Relaxed structures from a DFT study of an adlayer of Al(CH3) on Al/Rh-terminated RhAl(110)

They can include metastable forms and reference structures, such as a clean host or a free molecule. Learned potentials proposed many of the starting structures, and made any amorphous part.

A slab (Al42C10H30Rh32), relaxed in rev-vdW-DF2 with the first 32 atoms held:
114
Lattice="10.3569 0 0 -3.4523 9.7646 0 0 0 25" pbc="T T F"
Rh 0.863 1.221 6
Al 3.452 1.221 6
Rh 6.042 1.221 6
Al 8.631 1.221 6
Al 0 3.662 6
Rh 2.589 3.662 6
Al 5.178 3.662 6
Rh 7.768 3.662 6
Rh -0.863 6.103 6
Al 1.726 6.103 6
Rh 4.315 6.103 6
Al 6.905 6.103 6
Al -1.726 8.544 6
Rh 0.863 8.544 6
Al 3.452 8.544 6
Rh 6.042 8.544 6
Al 0 0 8.114
Rh 2.589 0 8.114
Al 5.178 0 8.114
Rh 7.768 0 8.114
Rh -0.863 2.441 8.114
Al 1.726 2.441 8.114
Rh 4.315 2.441 8.114
Al 6.905 2.441 8.114
Al -1.726 4.882 8.114
Rh 0.863 4.882 8.114
Al 3.452 4.882 8.114
Rh 6.042 4.882 8.114
Rh -2.589 7.324 8.114
Al 0 7.324 8.114
Rh 2.589 7.324 8.114
Al 5.179 7.324 8.114
Rh 0.87 1.201 10.209
Al 8.614 1.226 10.217
Al 0.017 3.656 10.216
Rh 7.76 3.682 10.209
Rh -0.852 6.098 10.227
Al 1.732 6.088 10.221
Rh 4.323 6.101 10.225
Al 6.897 6.116 10.227
Al -1.719 8.531 10.227
Rh 0.855 8.547 10.225
Rh 6.03 8.549 10.228
Al 3.446 8.56 10.221
Al 3.462 1.22 10.263
Rh 6.012 1.234 10.255
Rh 2.619 3.649 10.255
Al 5.169 3.663 10.264
Al 1.706 2.318 12.242
Al 6.925 2.565 12.242
Al -1.721 4.902 12.286
Al 3.499 4.952 12.334
Al 0.029 7.261 12.322
Al 5.149 7.386 12.325
Al 1.678 9.699 12.334
Al 6.899 9.745 12.288
Rh 7.743 0.079 12.433
Rh -0.864 2.441 12.37
Rh 0.886 4.803 12.432
Rh 6.046 4.951 12.448
Rh -2.589 7.323 12.421
Rh 2.589 7.325 12.355
Rh -0.868 9.699 12.445
Rh 4.316 2.445 12.843
Al 8.812 1.165 14.398
Al 6.169 1.341 14.387
Al 2.457 3.548 14.384
Al -0.182 3.716 14.396
Al 1.921 6.098 14.399
Al 6.839 6.237 14.413
Al -1.652 8.407 14.409
Al 3.248 8.553 14.4
Al 3.693 0.692 14.582
Al 4.932 4.201 14.585
H 0.697 0.557 15.414
H 7.926 4.317 15.401
H -1.278 5.681 15.532
H 6.44 8.967 15.561
C 10.021 0.286 15.691
C -1.401 4.599 15.677
C 7.285 1.894 16.037
C 1.334 2.992 16.031
H 8.291 2.309 16.209
H 0.331 2.57 16.203
H 1.982 2.145 16.297
H 6.642 2.745 16.305
C 6.412 6.585 16.322
C -1.212 8.069 16.317
C 1.511 6.219 16.359
C 3.656 8.425 16.361
H 5.331 6.595 16.461
H -0.132 8.101 16.457
C 3.951 0.781 16.584
C 4.668 4.131 16.588
H 0.554 5.75 16.612
H 4.61 8.896 16.618
H -1.557 7.11 16.711
H 1.48 7.247 16.73
H 3.689 7.394 16.724
H 6.794 7.529 16.718
H 9.913 0.491 16.769
H 7.141 1.106 16.786
H 1.473 3.78 16.782
H -1.297 4.41 16.758
H 4.635 1.591 16.865
H 3.956 3.347 16.872
H 4.217 5.084 16.891
H 2.297 5.705 16.93
H -1.65 8.856 16.946
H 2.866 8.931 16.935
H 0.979 9.611 16.898
H 6.818 5.781 16.951
H 3.047 0.883 17.205
H 5.564 4.004 17.215

A slab (Al43C11H33Rh32), relaxed in rev-vdW-DF2 with the first 32 atoms held:
119
Lattice="10.3569 0 0 -3.4523 9.7646 0 0 0 25" pbc="T T F"
Rh 0.863 1.221 6
Al 3.452 1.221 6
Rh 6.042 1.221 6
Al 8.631 1.221 6
Al 0 3.662 6
Rh 2.589 3.662 6
Al 5.178 3.662 6
Rh 7.768 3.662 6
Rh -0.863 6.103 6
Al 1.726 6.103 6
Rh 4.315 6.103 6
Al 6.905 6.103 6
Al -1.726 8.544 6
Rh 0.863 8.544 6
Al 3.452 8.544 6
Rh 6.042 8.544 6
Al 0 0 8.114
Rh 2.589 0 8.114
Al 5.178 0 8.114
Rh 7.768 0 8.114
Rh -0.863 2.441 8.114
Al 1.726 2.441 8.114
Rh 4.315 2.441 8.114
Al 6.905 2.441 8.114
Al -1.726 4.882 8.114
Rh 0.863 4.882 8.114
Al 3.452 4.882 8.114
Rh 6.042 4.882 8.114
Rh -2.589 7.324 8.114
Al 0 7.324 8.114
Rh 2.589 7.324 8.114
Al 5.179 7.324 8.114
Rh 0.88 1.223 10.24
Rh 6.041 1.229 10.226
Al 8.639 1.218 10.225
Al 0.016 3.664 10.243
Al 5.158 3.656 10.247
Rh 7.763 3.663 10.182
Rh -0.863 6.096 10.226
Al 1.721 6.082 10.245
Rh 4.3 6.103 10.231
Al 6.894 6.107 10.223
Al -1.735 8.539 10.233
Rh 0.864 8.538 10.172
Al 3.463 8.551 10.232
Al 3.457 1.242 10.256
Rh 2.584 3.662 10.282
Rh 6.042 8.546 10.251
Al 6.966 2.531 12.249
Al 8.565 4.801 12.233
Al 0.046 7.412 12.246
Al 1.67 9.662 12.222
Al 5.203 7.349 12.326
Al 6.879 9.749 12.329
Rh -0.833 2.416 12.368
Al 1.727 2.478 12.376
Al 3.467 4.827 12.361
Rh 5.995 4.921 12.377
Rh 2.626 7.303 12.392
Rh -0.893 9.755 12.396
Rh 7.7 0.057 12.495
Rh -2.53 7.263 12.491
Rh 4.441 2.299 12.629
Rh 0.745 5.02 12.61
Al 6.036 1.258 14.373
Al -0.891 5.953 14.426
Al 2 6.034 14.439
Al 3.423 8.508 14.399
Al -1.715 8.559 14.406
Al 3.071 1.373 14.453
Al 8.639 1.386 14.505
Al 0.136 3.442 14.492
Al 5.348 3.768 14.539
Al 6.852 6.037 14.511
H 5.58 7.841 15.306
H 0.655 0.875 15.388
H 4.514 6.433 15.383
H 6.468 9.258 15.361
C 4.58 7.508 15.606
C -2.871 9.567 15.625
Al 7.942 3.798 15.669
C -0.485 7.355 15.898
H 0.516 7.78 15.89
H 1.198 9.279 15.87
C 2.21 9.67 15.886
C 3.034 1.161 16.449
C 0.636 3.379 16.444
C 4.679 3.861 16.436
C 2.158 6.104 16.432
H -1.155 8.049 16.429
C 8.403 0.923 16.499
H 3.607 3.653 16.518
C 7.059 6.464 16.525
H 2.849 8.986 16.462
H 5.638 0.776 16.564
H 1.703 3.567 16.599
H -0.449 6.525 16.623
H 6.996 7.544 16.689
H 4.526 7.613 16.698
H -2.781 9.477 16.716
H 4.897 9.605 16.654
H 2.991 0.108 16.752
H 3.045 5.566 16.775
H 2.258 7.133 16.795
H 2.151 1.637 16.878
H 3.902 1.599 16.944
H 0.387 2.409 16.889
H 4.874 4.835 16.897
H 1.301 5.666 16.945
H 7.525 1.37 16.974
H 0.087 4.13 17.024
H 7.977 6.125 17.003
H 9.28 1.275 17.052
H 5.204 3.117 17.054
H 6.231 6.012 17.082
C 7.999 3.804 17.688
H 8.411 2.885 18.12
H 6.989 3.951 18.103
H 8.613 4.634 18.072

A slab (Al43C11H33Rh32), relaxed in rev-vdW-DF2 with the first 32 atoms held:
119
Lattice="10.3569 0 0 -3.4523 9.7646 0 0 0 25" pbc="T T F"
Rh 0.863 1.221 6
Al 3.452 1.221 6
Rh 6.042 1.221 6
Al 8.631 1.221 6
Al 0 3.662 6
Rh 2.589 3.662 6
Al 5.178 3.662 6
Rh 7.768 3.662 6
Rh -0.863 6.103 6
Al 1.726 6.103 6
Rh 4.315 6.103 6
Al 6.905 6.103 6
Al -1.726 8.544 6
Rh 0.863 8.544 6
Al 3.452 8.544 6
Rh 6.042 8.544 6
Al 0 0 8.114
Rh 2.589 0 8.114
Al 5.178 0 8.114
Rh 7.768 0 8.114
Rh -0.863 2.441 8.114
Al 1.726 2.441 8.114
Rh 4.315 2.441 8.114
Al 6.905 2.441 8.114
Al -1.726 4.882 8.114
Rh 0.863 4.882 8.114
Al 3.452 4.882 8.114
Rh 6.042 4.882 8.114
Rh -2.589 7.324 8.114
Al 0 7.324 8.114
Rh 2.589 7.324 8.114
Al 5.179 7.324 8.114
Rh 0.871 1.212 10.226
Al 8.617 1.233 10.245
Rh 2.561 3.626 10.193
Al 5.167 3.644 10.234
Rh 7.761 3.678 10.22
Rh -0.823 6.091 10.234
Al 1.736 6.082 10.25
Rh 4.315 6.115 10.199
Al 6.913 6.119 10.208
Al -1.693 8.539 10.217
Al 3.458 8.553 10.249
Rh 6.045 8.572 10.185
Al 3.466 1.206 10.279
Rh 6.024 1.231 10.293
Al 0.008 3.656 10.255
Rh 0.888 8.512 10.251
Al 3.442 4.779 12.132
Al 1.687 2.314 12.342
Al 6.946 2.601 12.301
Al -1.704 4.894 12.274
Rh -2.545 7.336 12.349
Al 5.264 7.471 12.252
Al 1.726 9.644 12.328
Al -3.434 9.753 12.278
Rh -0.859 2.452 12.43
Rh 5.968 4.999 12.393
Al 0.076 7.236 12.361
Rh -0.835 9.674 12.446
Rh 7.771 0.076 12.474
Rh 2.747 7.199 12.512
Rh 4.147 2.415 12.685
Rh 0.932 4.74 12.653
Al 6.973 6.179 14.349
Al 6.366 1.252 14.369
Al 4.306 5.976 14.353
Al -1.637 8.405 14.419
Al 3.785 0.701 14.525
Al 8.917 1.13 14.484
Al 5.526 3.648 14.46
Al 3.145 8.548 14.52
Al -0.201 3.619 14.587
Al 2.802 3.688 14.572
Al 1.612 6.145 14.553
H 6.852 8.967 15.042
H 8.145 4.123 15.097
H -1.074 5.558 15.069
H 0.922 0.697 15.371
C 8.3 5.173 15.403
C -0.051 0.202 15.517
C 5.587 6.781 15.873
H 5.661 7.862 15.976
C 7.574 1.637 16.096
H 7.611 2.705 16.285
H 4.686 6.497 16.443
C -1.602 7.922 16.365
C 3.877 0.434 16.506
H 6.62 1.296 16.533
C 2.603 3.108 16.465
C 5.581 3.865 16.503
H 8.301 5.215 16.497
C 1.292 6.324 16.521
H 6.354 6.31 16.502
C 3.389 8.583 16.537
H 10.171 0.029 16.595
C -0.26 3.227 16.585
H 1.902 2.301 16.668
H -0.808 7.244 16.672
H -2.551 7.478 16.68
H 0.666 9.147 16.689
H 8.305 1.151 16.756
H 3.579 2.78 16.809
H 6.535 4.279 16.848
H 0.408 5.76 16.838
H 1.163 7.359 16.848
H 4.36 8.993 16.833
H 0.038 2.218 16.883
H 4.781 4.509 16.884
H -1.505 8.841 16.948
H 4.674 1.039 16.963
H 5.462 2.897 17.001
H 9.101 3.403 16.993
H 3.307 7.593 16.991
H 2.618 9.199 17.01
H 2.957 0.665 17.051
H 0.405 3.917 17.108
H 2.318 3.972 17.077
H 2.151 5.915 17.071

A slab (Al43C11H33Rh32), relaxed in rev-vdW-DF2 with the first 32 atoms held:
119
Lattice="10.3569 0 0 -3.4523 9.7646 0 0 0 25" pbc="T T F"
Rh 0.863 1.221 6
Al 3.452 1.221 6
Rh 6.042 1.221 6
Al 8.631 1.221 6
Al 0 3.662 6
Rh 2.589 3.662 6
Al 5.178 3.662 6
Rh 7.768 3.662 6
Rh -0.863 6.103 6
Al 1.726 6.103 6
Rh 4.315 6.103 6
Al 6.905 6.103 6
Al -1.726 8.544 6
Rh 0.863 8.544 6
Al 3.452 8.544 6
Rh 6.042 8.544 6
Al 0 0 8.114
Rh 2.589 0 8.114
Al 5.178 0 8.114
Rh 7.768 0 8.114
Rh -0.863 2.441 8.114
Al 1.726 2.441 8.114
Rh 4.315 2.441 8.114
Al 6.905 2.441 8.114
Al -1.726 4.882 8.114
Rh 0.863 4.882 8.114
Al 3.452 4.882 8.114
Rh 6.042 4.882 8.114
Rh -2.589 7.324 8.114
Al 0 7.324 8.114
Rh 2.589 7.324 8.114
Al 5.179 7.324 8.114
Rh 0.878 1.228 10.239
Rh 6.046 1.228 10.22
Al 8.64 1.223 10.229
Al 0.013 3.666 10.248
Rh 7.761 3.667 10.182
Rh -0.863 6.098 10.223
Al 1.722 6.08 10.247
Rh 4.301 6.103 10.228
Al 6.893 6.11 10.222
Al -1.733 8.543 10.235
Rh 0.867 8.533 10.166
Rh 6.042 8.55 10.248
Al 3.464 8.55 10.23
Al 3.46 1.24 10.258
Rh 2.581 3.662 10.285
Al 5.159 3.654 10.251
Al 8.562 4.811 12.238
Al 1.671 9.657 12.214
Al 6.967 2.534 12.258
Al 0.044 7.408 12.252
Al 5.205 7.354 12.329
Al 6.885 9.759 12.331
Rh -0.849 2.43 12.373
Al 1.732 2.464 12.372
Al 3.469 4.824 12.357
Rh 5.995 4.928 12.377
Rh 2.63 7.299 12.388
Rh -0.878 9.743 12.384
Rh 7.702 0.059 12.485
Rh -2.54 7.272 12.474
Rh 4.45 2.297 12.607
Rh 0.737 5.023 12.604
Al 5.994 1.247 14.363
Al -0.86 5.897 14.444
Al 2.001 6.044 14.435
Al 3.421 8.516 14.397
Al -1.695 8.55 14.395
Al 8.618 1.4 14.495
Al 2.96 1.487 14.46
Al 0.342 3.338 14.475
Al 5.373 3.766 14.528
Al 6.891 6.039 14.514
H 5.584 7.849 15.286
H 0.672 0.869 15.391
H 4.523 6.44 15.369
H 6.485 9.257 15.352
Al 8.007 3.825 15.65
C 4.586 7.515 15.593
C -2.852 9.557 15.619
C -0.462 7.341 15.883
H 0.535 7.776 15.867
H 1.179 9.302 15.866
C 2.201 9.667 15.882
C 4.699 3.863 16.421
C 2.177 6.103 16.427
H -1.139 8.043 16.396
C 8.403 0.925 16.486
C 3.025 1.185 16.45
C 0.628 3.396 16.474
H 3.626 3.659 16.497
C 7.057 6.477 16.529
H 2.824 8.972 16.461
H 5.654 0.777 16.555
H -0.422 6.535 16.635
H 4.884 9.608 16.633
H 2.991 0.122 16.716
H 1.685 3.586 16.684
H 4.537 7.62 16.685
H 6.968 7.554 16.696
H -2.762 9.462 16.71
H 3.066 5.564 16.76
H 2.28 7.132 16.793
H 2.158 1.644 16.931
H 3.911 1.603 16.93
H 0.358 2.437 16.933
H 4.894 4.838 16.881
H 1.323 5.666 16.947
H 9.289 1.26 17.035
H 7.534 1.382 16.969
H 5.218 3.118 17.041
H 0.049 4.165 16.997
H 7.983 6.157 17.005
H 6.241 6.005 17.087
C 8.03 3.805 17.669
H 8.478 2.902 18.097
H 7.004 3.892 18.061
H 8.589 4.661 18.078

A slab (Al43C11H33Rh32), relaxed in rev-vdW-DF2 with the first 32 atoms held:
119
Lattice="10.3569 0 0 -3.4523 9.7646 0 0 0 25" pbc="T T F"
Rh 0.863 1.221 6
Al 3.452 1.221 6
Rh 6.042 1.221 6
Al 8.631 1.221 6
Al 0 3.662 6
Rh 2.589 3.662 6
Al 5.178 3.662 6
Rh 7.768 3.662 6
Rh -0.863 6.103 6
Al 1.726 6.103 6
Rh 4.315 6.103 6
Al 6.905 6.103 6
Al -1.726 8.544 6
Rh 0.863 8.544 6
Al 3.452 8.544 6
Rh 6.042 8.544 6
Al 0 0 8.114
Rh 2.589 0 8.114
Al 5.178 0 8.114
Rh 7.768 0 8.114
Rh -0.863 2.441 8.114
Al 1.726 2.441 8.114
Rh 4.315 2.441 8.114
Al 6.905 2.441 8.114
Al -1.726 4.882 8.114
Rh 0.863 4.882 8.114
Al 3.452 4.882 8.114
Rh 6.042 4.882 8.114
Rh -2.589 7.324 8.114
Al 0 7.324 8.114
Rh 2.589 7.324 8.114
Al 5.179 7.324 8.114
Rh 0.88 1.223 10.239
Al 8.634 1.229 10.245
Rh 2.577 3.624 10.185
Al 5.188 3.63 10.227
Rh 7.782 3.679 10.201
Rh -0.827 6.093 10.214
Rh 4.322 6.091 10.205
Al 6.916 6.115 10.207
Al -1.694 8.542 10.217
Rh 6.045 8.571 10.183
Al 3.48 1.209 10.288
Rh 6.024 1.206 10.28
Al 0.037 3.667 10.282
Al 1.745 6.06 10.282
Rh 0.886 8.495 10.26
Al 3.459 8.527 10.255
Al 6.982 2.584 12.243
Al 3.522 4.684 12.159
Al 5.288 7.445 12.245
Al -1.663 4.885 12.276
Al 0.072 7.194 12.338
Rh -2.549 7.323 12.328
Al 1.727 9.569 12.348
Al -3.408 9.741 12.31
Rh 7.78 0.057 12.449
Al 1.802 2.298 12.371
Rh -0.857 2.452 12.441
Rh 6.016 4.966 12.39
Rh -0.839 9.706 12.425
Rh 2.803 7.154 12.55
Rh 1.067 4.644 12.762
Rh 4.462 2.311 12.874
Al 6.263 1.238 14.318
Al 6.951 6.199 14.348
Al 8.867 1.088 14.444
Al 4.233 6.052 14.362
Al -1.343 8.134 14.38
Al 1.286 6.388 14.518
Al 3.672 0.677 14.569
Al -0.199 3.573 14.623
Al 2.728 3.792 14.603
Al 5.387 3.803 14.615
Al 3.154 8.561 14.553
H 8.145 4.164 15.095
H -1.075 5.58 15.084
H 6.985 9.041 15.145
C 8.291 5.209 15.414
H 0.816 0.828 15.527
C 10.232 0.261 15.586
C 5.579 6.844 15.853
H 5.683 7.925 15.925
C 7.395 1.743 15.978
H 7.484 2.812 16.14
H 4.682 6.589 16.439
C -1.593 7.941 16.373
C 3.862 0.458 16.547
H 8.206 1.259 16.536
C 2.568 3.159 16.483
H 8.293 5.243 16.509
C 1.327 6.369 16.522
H 6.341 6.369 16.487
H 6.519 1.416 16.559
C -0.324 3.23 16.626
C 5.572 3.957 16.649
H -2.556 7.504 16.647
C 3.416 8.654 16.571
H 10.007 0.096 16.652
H 1.887 2.327 16.659
H 3.551 2.853 16.83
H -0.817 7.327 16.839
H -1.573 8.926 16.842
H 4.387 9.079 16.848
H 0.667 9.183 16.768
H 0.487 5.774 16.899
H 2.249 5.939 16.935
H 1.223 7.378 16.934
H 4.659 1.097 16.955
H 0.038 2.257 16.966
H 9.011 3.341 16.994
H 6.536 4.352 16.992
H 4.786 4.614 17.04
H 2.641 9.28 17.023
H 2.954 0.701 17.109
H 5.438 2.99 17.146
H 0.27 3.985 17.149
H 2.247 3.996 17.113
H 3.344 7.68 17.061

A slab (Al44C12H36Rh32), relaxed in rev-vdW-DF2 with the first 32 atoms held:
124
Lattice="10.3569 0 0 -3.4523 9.7646 0 0 0 25" pbc="T T F"
Rh 0.863 1.221 6
Al 3.452 1.221 6
Rh 6.042 1.221 6
Al 8.631 1.221 6
Al 0 3.662 6
Rh 2.589 3.662 6
Al 5.178 3.662 6
Rh 7.768 3.662 6
Rh -0.863 6.103 6
Al 1.726 6.103 6
Rh 4.315 6.103 6
Al 6.905 6.103 6
Al -1.726 8.544 6
Rh 0.863 8.544 6
Al 3.452 8.544 6
Rh 6.042 8.544 6
Al 0 0 8.114
Rh 2.589 0 8.114
Al 5.178 0 8.114
Rh 7.768 0 8.114
Rh -0.863 2.441 8.114
Al 1.726 2.441 8.114
Rh 4.315 2.441 8.114
Al 6.905 2.441 8.114
Al -1.726 4.882 8.114
Rh 0.863 4.882 8.114
Al 3.452 4.882 8.114
Rh 6.042 4.882 8.114
Rh -2.589 7.324 8.114
Al 0 7.324 8.114
Rh 2.589 7.324 8.114
Al 5.179 7.324 8.114
Rh 0.88 1.206 10.244
Rh 6.021 1.233 10.206
Al 8.644 1.22 10.202
Rh 2.613 3.646 10.244
Al 0.011 3.662 10.208
Rh 7.747 3.676 10.209
Rh -0.884 6.116 10.206
Al 1.74 6.102 10.202
Rh 4.332 6.089 10.244
Al 3.464 8.544 10.208
Rh 6.066 8.528 10.245
Rh 0.843 8.558 10.208
Al 3.442 1.222 10.257
Al 5.169 3.662 10.253
Al 6.895 6.104 10.257
Al -1.736 8.545 10.254
Al 5.172 0.007 12.261
Rh 7.792 0.023 12.318
Al 6.916 2.425 12.257
Rh -0.857 2.459 12.328
Rh 0.887 4.905 12.318
Al 8.625 4.89 12.264
Al 0.011 7.307 12.257
Rh 2.596 7.341 12.327
Al 0.001 -0.001 12.397
Al 1.724 2.438 12.372
Al 3.453 4.882 12.397
Al 5.176 7.321 12.373
Rh 4.31 2.417 12.514
Rh 6.031 4.847 12.498
Rh 7.762 7.299 12.515
Rh -0.874 9.729 12.498
Al -0.202 3.881 14.312
Al 3.244 8.768 14.312
Al 8.5 1.404 14.37
Al 1.595 6.286 14.369
Al 3.603 1.043 14.507
Al 5.537 3.348 14.507
Al 7.048 5.93 14.507
Al -1.366 8.228 14.508
H 1.097 2.068 15.25
H 2.084 3.527 15.271
H 4.543 6.958 15.251
H 5.529 8.417 15.274
H 0.084 0.432 15.608
C 1.111 3.118 15.565
H 3.537 5.316 15.601
C 4.556 8.007 15.567
C 9.522 0.861 16.042
Al 6.408 1.121 16.043
Al 8.006 3.632 15.976
C 2.619 5.741 16.038
Al -0.492 5.995 16.043
Al 1.101 8.512 15.981
H 2.014 0.81 16.545
C 3.041 1.173 16.458
C 5.107 3.307 16.541
H 5.458 5.7 16.543
C 6.485 6.063 16.458
C -1.796 8.186 16.541
H 4.099 3.747 16.558
H -2.802 8.629 16.561
H 9.05 0.1 16.663
H -0.524 1.68 16.699
H 3.013 2.228 16.729
H 1.018 3.145 16.657
H 2.149 4.976 16.657
H 2.929 6.558 16.698
H 6.458 7.118 16.729
H 4.461 8.033 16.659
H 4.986 2.383 17.13
H -1.92 7.259 17.125
H 3.626 0.678 17.244
H 5.735 3.945 17.16
H 7.069 5.565 17.242
H -1.166 8.819 17.165
C 6.896 0.684 17.934
C -0.002 5.559 17.934
C 8.062 3.534 17.986
C 1.161 8.409 17.99
H 0.04 4.471 18.059
H 3.489 9.36 18.06
H 7.887 1.08 18.171
H 0.99 5.952 18.169
H 8.908 2.92 18.331
H 2.009 7.797 18.332
H 7.151 3.097 18.408
H 8.184 4.522 18.442
H 0.252 7.969 18.412
H 1.282 9.396 18.448
H 6.196 1.078 18.686
H -0.7 5.955 18.687

A slab (Al44C12H36Rh32), relaxed in rev-vdW-DF2 with the first 32 atoms held:
124
Lattice="10.3569 0 0 -3.4523 9.7646 0 0 0 25" pbc="T T F"
Rh 0.863 1.221 6
Al 3.452 1.221 6
Rh 6.042 1.221 6
Al 8.631 1.221 6
Al 0 3.662 6
Rh 2.589 3.662 6
Al 5.178 3.662 6
Rh 7.768 3.662 6
Rh -0.863 6.103 6
Al 1.726 6.103 6
Rh 4.315 6.103 6
Al 6.905 6.103 6
Al -1.726 8.544 6
Rh 0.863 8.544 6
Al 3.452 8.544 6
Rh 6.042 8.544 6
Al 0 0 8.114
Rh 2.589 0 8.114
Al 5.178 0 8.114
Rh 7.768 0 8.114
Rh -0.863 2.441 8.114
Al 1.726 2.441 8.114
Rh 4.315 2.441 8.114
Al 6.905 2.441 8.114
Al -1.726 4.882 8.114
Rh 0.863 4.882 8.114
Al 3.452 4.882 8.114
Rh 6.042 4.882 8.114
Rh -2.589 7.324 8.114
Al 0 7.324 8.114
Rh 2.589 7.324 8.114
Al 5.179 7.324 8.114
Rh 0.881 1.224 10.14
Rh 2.598 3.649 10.144
Rh 4.322 6.091 10.126
Rh 6.047 8.529 10.118
Al 3.469 1.209 10.299
Rh 6.029 1.229 10.316
Al 8.607 1.235 10.255
Al 5.199 3.647 10.286
Al -0.016 3.675 10.258
Rh 7.755 3.669 10.311
Rh -0.875 6.116 10.303
Al 1.708 6.122 10.252
Al 6.928 6.084 10.282
Al -1.701 8.532 10.28
Rh 0.85 8.558 10.314
Al 3.429 8.562 10.261
Al 5.159 7.325 12.05
Al 6.88 9.747 12.022
Al 1.721 2.458 12.131
Al 3.447 4.891 12.072
Al 6.933 2.403 12.412
Al -1.682 4.856 12.401
Rh 0.938 4.851 12.438
Al 0.027 7.3 12.407
Al 1.769 9.743 12.409
Rh -0.792 2.387 12.453
Rh 2.664 7.271 12.463
Rh 4.396 9.71 12.493
Rh 4.198 2.542 12.612
Rh 5.945 4.97 12.625
Rh 7.65 7.405 12.617
Rh 2.456 0.085 12.654
Al 0.605 1.158 14.187
Al 4.269 6.165 14.234
Al 5.977 8.563 14.224
Al 2.479 3.902 14.311
Al 3.91 0.933 14.593
Al 8.418 3.144 14.598
Al 5.604 3.342 14.582
Al -0.145 5.569 14.623
Al 7.354 5.796 14.595
Al 1.513 8.05 14.607
Al -1.285 8.213 14.597
Al 6.712 0.717 14.697
H 0.381 2.83 15.406
H 1.851 1.715 15.54
C 1.464 2.75 15.579
H 3.636 7.53 15.649
C 4.73 7.661 15.607
H 4.623 8.754 15.701
C 10.117 0.197 15.796
C 3.336 5.17 15.812
H 9.228 0.794 15.99
H 2.57 5.897 16.075
H 4.262 5.455 16.323
H 6.529 8.991 16.287
H 0.557 0.604 16.43
H 3.095 4.252 16.357
C 3.596 1.234 16.585
C 8.645 2.925 16.606
C 5.639 3.404 16.596
C 0.213 5.173 16.584
C 7.027 6.099 16.567
H 5.121 7.327 16.57
C 1.646 7.834 16.636
C -1.313 8.275 16.611
C 7.021 0.347 16.729
H 1.575 2.941 16.655
H 3.61 2.297 16.828
H 0.044 4.136 16.828
H 7.054 7.154 16.84
H 6.557 3.867 16.938
H 6.074 5.695 16.911
H 2.66 0.832 16.982
H 7.824 2.335 16.989
H 5.668 2.381 16.951
H -0.784 2.491 16.996
H 8.534 3.917 17.047
H 1.198 5.417 16.973
H 0.814 7.226 16.965
H -1.237 7.257 16.988
H -0.433 8.795 16.966
H 1.477 8.828 17.048
H 3.316 9.1 17.018
H 8.015 0.524 17.144
H 4.822 3.881 17.139
H 2.542 7.435 17.129
H -2.165 8.726 17.124
H 4.401 0.772 17.166
H 7.807 5.609 17.164
H -0.513 5.734 17.185
H 6.346 0.985 17.308

A slab (Al44C12H36Rh32), relaxed in rev-vdW-DF2 with the first 32 atoms held:
124
Lattice="10.3569 0 0 -3.4523 9.7646 0 0 0 25" pbc="T T F"
Rh 0.863 1.221 6
Al 3.452 1.221 6
Rh 6.042 1.221 6
Al 8.631 1.221 6
Al 0 3.662 6
Rh 2.589 3.662 6
Al 5.178 3.662 6
Rh 7.768 3.662 6
Rh -0.863 6.103 6
Al 1.726 6.103 6
Rh 4.315 6.103 6
Al 6.905 6.103 6
Al -1.726 8.544 6
Rh 0.863 8.544 6
Al 3.452 8.544 6
Rh 6.042 8.544 6
Al 0 0 8.114
Rh 2.589 0 8.114
Al 5.178 0 8.114
Rh 7.768 0 8.114
Rh -0.863 2.441 8.114
Al 1.726 2.441 8.114
Rh 4.315 2.441 8.114
Al 6.905 2.441 8.114
Al -1.726 4.882 8.114
Rh 0.863 4.882 8.114
Al 3.452 4.882 8.114
Rh 6.042 4.882 8.114
Rh -2.589 7.324 8.114
Al 0 7.324 8.114
Rh 2.589 7.324 8.114
Al 5.179 7.324 8.114
Rh 0.884 1.2 10.239
Rh 6.027 1.237 10.192
Al 8.638 1.211 10.204
Rh 2.612 3.647 10.235
Al 0.007 3.659 10.205
Rh 7.749 3.679 10.216
Rh -0.888 6.114 10.214
Al 1.737 6.1 10.203
Rh 4.33 6.094 10.235
Al 3.468 8.54 10.212
Rh 6.059 8.531 10.241
Rh 0.84 8.553 10.192
Al 3.441 1.223 10.258
Al 5.172 3.669 10.265
Al 6.895 6.108 10.272
Al -1.736 8.545 10.269
Al 5.167 0.008 12.206
Rh 7.786 0.019 12.328
Rh -0.861 2.443 12.303
Al 6.911 2.421 12.274
Al -1.72 4.881 12.329
Rh 0.868 4.89 12.304
Al 0.016 7.321 12.269
Rh 2.591 7.326 12.314
Al 1.744 2.423 12.367
Al 3.459 4.885 12.388
Al 5.171 7.327 12.413
Al -3.449 9.754 12.403
Rh 4.325 2.435 12.488
Rh 6.053 4.874 12.5
Rh 7.768 7.303 12.515
Rh -0.864 9.733 12.515
Al -0.004 3.648 14.321
Al 1.575 6.242 14.343
Al 3.013 8.876 14.326
Al 8.513 1.383 14.376
Al 3.877 0.887 14.539
Al 5.506 3.437 14.492
Al -1.393 8.227 14.539
Al 7.004 6.019 14.613
H 2.358 3.199 15.118
H 1.371 1.731 15.182
H 4.331 7.091 15.265
C 1.381 2.801 15.425
H 5.265 8.558 15.372
H 3.58 5.331 15.477
C 4.291 8.127 15.61
H 0.011 0.312 15.652
Al 8.023 3.676 15.801
Al -0.631 5.794 15.803
C 2.629 5.64 15.942
Al 6.334 1.277 16.037
C 9.499 0.849 16.064
Al 0.971 8.327 16.108
H 2.183 4.777 16.437
C 3.369 1.075 16.525
H 1.285 2.898 16.515
C 5.1 3.496 16.514
H 4.038 3.774 16.532
C 6.349 6.407 16.501
H -0.469 1.694 16.643
C -1.679 8.287 16.603
H 8.976 0.179 16.75
H 2.351 0.726 16.696
H 3.329 2.143 16.719
H 5.32 6.074 16.658
H 2.874 6.38 16.71
H 6.364 7.476 16.719
H 4.155 8.124 16.697
H -2.569 8.922 16.736
H 5.66 4.31 16.97
H -1.942 7.323 17.053
H 5.176 2.673 17.242
H 3.998 0.656 17.323
H 6.97 5.914 17.262
H -0.939 8.715 17.287
C -0.027 5.398 17.681
C 7.949 3.602 17.82
H 0.01 4.306 17.793
C 6.75 0.763 17.918
H 0.982 5.769 17.868
H 3.361 9.441 18.023
C 1.246 8.182 18.088
H 7.726 1.174 18.193
H 8.779 3.003 18.221
H 7.022 3.189 18.224
H 8.052 4.608 18.241
H 2.163 7.63 18.346
H -0.682 5.789 18.473
H 0.407 7.649 18.546
H 1.31 9.159 18.578
H 6.02 1.132 18.655
